Relaxed crystal structures

GdCu2I5 (I4/m), relaxed in r2SCAN:
{"group": "I4/m", "cell": {"a": 9.629, "c": 6.064}, "sites": [["Gd", "2a", 0, 0, 0], ["I", "2b", 0, 0, 0.5], ["I", "8h", 0.3023, 0.1038, 0], ["Cu", "4d", 0, 0.5, 0.25]]}

GdCu2I4Br (I4/m), relaxed in r2SCAN:
{"group": "I4/m", "cell": {"a": 9.759, "c": 5.647}, "sites": [["Gd", "2a", 0, 0, 0], ["Br", "2b", 0, 0, 0.5], ["I", "8h", 0.2976, 0.1043, 0], ["Cu", "4d", 0, 0.5, 0.25]]}

LiGdCuI5 (I-4), relaxed in r2SCAN:
{"group": "I-4", "cell": {"a": 9.693, "c": 6.178}, "sites": [["Gd", "2a", 0, 0, 0], ["I", "2b", 0, 0, 0.5], ["I", "8g", 0.2991, 0.1036, 0.9845], ["Cu", "2c", 0, 0.5, 0.25], ["Li", "2d", 0, 0.5, 0.75]]}

GdCu2I5 (C2/c), relaxed in r2SCAN:
{"group": "C2/c", "cell": {"a": 14.734, "b": 7.509, "c": 10.934, "beta": 111.96}, "sites": [["Gd", "4a", 0, 0, 0], ["I", "4e", 0, 0.8183, 0.25], ["I", "8f", 0.9054, 0.3415, 0.0543], ["I", "8f", 0.7949, 0.853, 0.8455], ["Cu", "8f", 0.2462, 0.182, 0.61]]}

NaGdCuI5 (P-1), relaxed in r2SCAN:
{"group": "P-1", "cell": {"a": 9.861, "b": 8.12, "c": 11.171, "alpha": 109.21, "beta": 113.57, "gamma": 50.1}, "sites": [["Gd", "1a", 0, 0, 0], ["Gd", "1b", 0, 0, 0.5], ["I", "2i", 0.169, 0.7944, 0.2576], ["I", "2i", 0.6262, 0.1698, 0.0041], ["I", "2i", 0.769, 0.4706, 0.447], ["I", "2i", 1.0411, 0.5821, 0.8496], ["I", "2i", 0.3365, -0.0066, 0.6421], ["Cu", "2i", 0.0767, 0.3951, 0.601], ["Na", "2i", 0.6835, 0.7156, 0.8945]]}

GdCu2I5 (C2), relaxed in r2SCAN:
{"group": "C2", "cell": {"a": 7.503, "b": 21.566, "c": 7.046, "beta": 87.47}, "sites": [["Gd", "2a", 0, 0.995, 0], ["Gd", "2b", 0, 0.2046, 0.5], ["I", "4c", 0.3203, -0.002, 0.2409], ["I", "4c", 0.8222, 0.1001, 0.2651], ["I", "4c", 0.3368, 0.199, 0.2351], ["I", "4c", 0.8303, 0.3029, 0.2565], ["I", "4c", 0.3198, 0.3965, 0.2512], ["Cu", "4c", 0.7088, 0.2022, 0.1278], ["Cu", "4c", 0.6327, 0.4098, 0.381]]}

GdAgCuI5 (C2), relaxed in r2SCAN:
{"group": "C2", "cell": {"a": 7.73, "b": 21.679, "c": 7.21, "beta": 87.1}, "sites": [["Gd", "2a", 0, 0.996, 0], ["Gd", "2b", 0, 0.2081, 0.5], ["I", "4c", 0.3152, 0.9997, 0.2304], ["I", "4c", 0.8399, 0.0987, 0.2705], ["I", "4c", 0.3409, 0.1993, 0.2708], ["I", "4c", 0.8481, 0.3099, 0.2657], ["I", "4c", 0.3305, 0.3984, 0.2557], ["Ag", "4c", 0.7187, 0.206, 0.1031], ["Cu", "4c", 0.6312, 0.4155, 0.3849]]}

NaGdCuI5 (C2), relaxed in r2SCAN:
{"group": "C2", "cell": {"a": 7.712, "b": 21.888, "c": 7.124, "beta": 89.23}, "sites": [["Gd", "2a", 0, 0.995, 0], ["Gd", "2b", 0, 0.2001, 0.5], ["I", "4c", 0.3122, 0.9876, 0.2523], ["I", "4c", 0.8342, 0.0924, 0.2577], ["I", "4c", 0.3203, 0.1897, 0.2585], ["I", "4c", 0.8264, 0.2982, 0.2647], ["I", "4c", 0.3255, 0.3936, 0.2447], ["Na", "2a", 0, 0.5924, 0], ["Na", "2a", 0, 0.7842, 0], ["Cu", "4c", 0.6353, 0.3935, 0.3858]]}

KGdCuI5 (C2/c), relaxed in r2SCAN:
{"group": "C2/c", "cell": {"a": 9.908, "b": 13.136, "c": 11.185, "beta": 113.41}, "sites": [["K", "4e", 0, 0.1323, 0.25], ["Gd", "4b", 0.5, 0, 0.5], ["Cu", "4e", 0, 0.19, 0.75], ["I", "4e", 0.5, 0.0949, 0.75], ["I", "8f", 0.1872, 0.0778, 0.9397], ["I", "8f", 0.3718, 0.2027, 0.3705]]}

GdAgCuI5 (P21), relaxed in r2SCAN:
{"group": "P2_1", "cell": {"a": 7.628, "b": 7.138, "c": 11.625, "beta": 110.99}, "sites": [["Gd", "2a", 0.8911, 0, 0.7899], ["I", "2a", 0.2389, 0.2151, 0.8052], ["I", "2a", 0.8299, 0.2722, 0.9876], ["I", "2a", 0.4303, 0.2519, 0.204], ["I", "2a", 0.0554, 0.2622, 0.4124], ["I", "2a", 0.6307, 0.2632, 0.5943], ["Ag", "2a", 0.8043, 0.0976, 0.1981], ["Cu", "2a", 0.3564, 0.1328, 0.389]]}
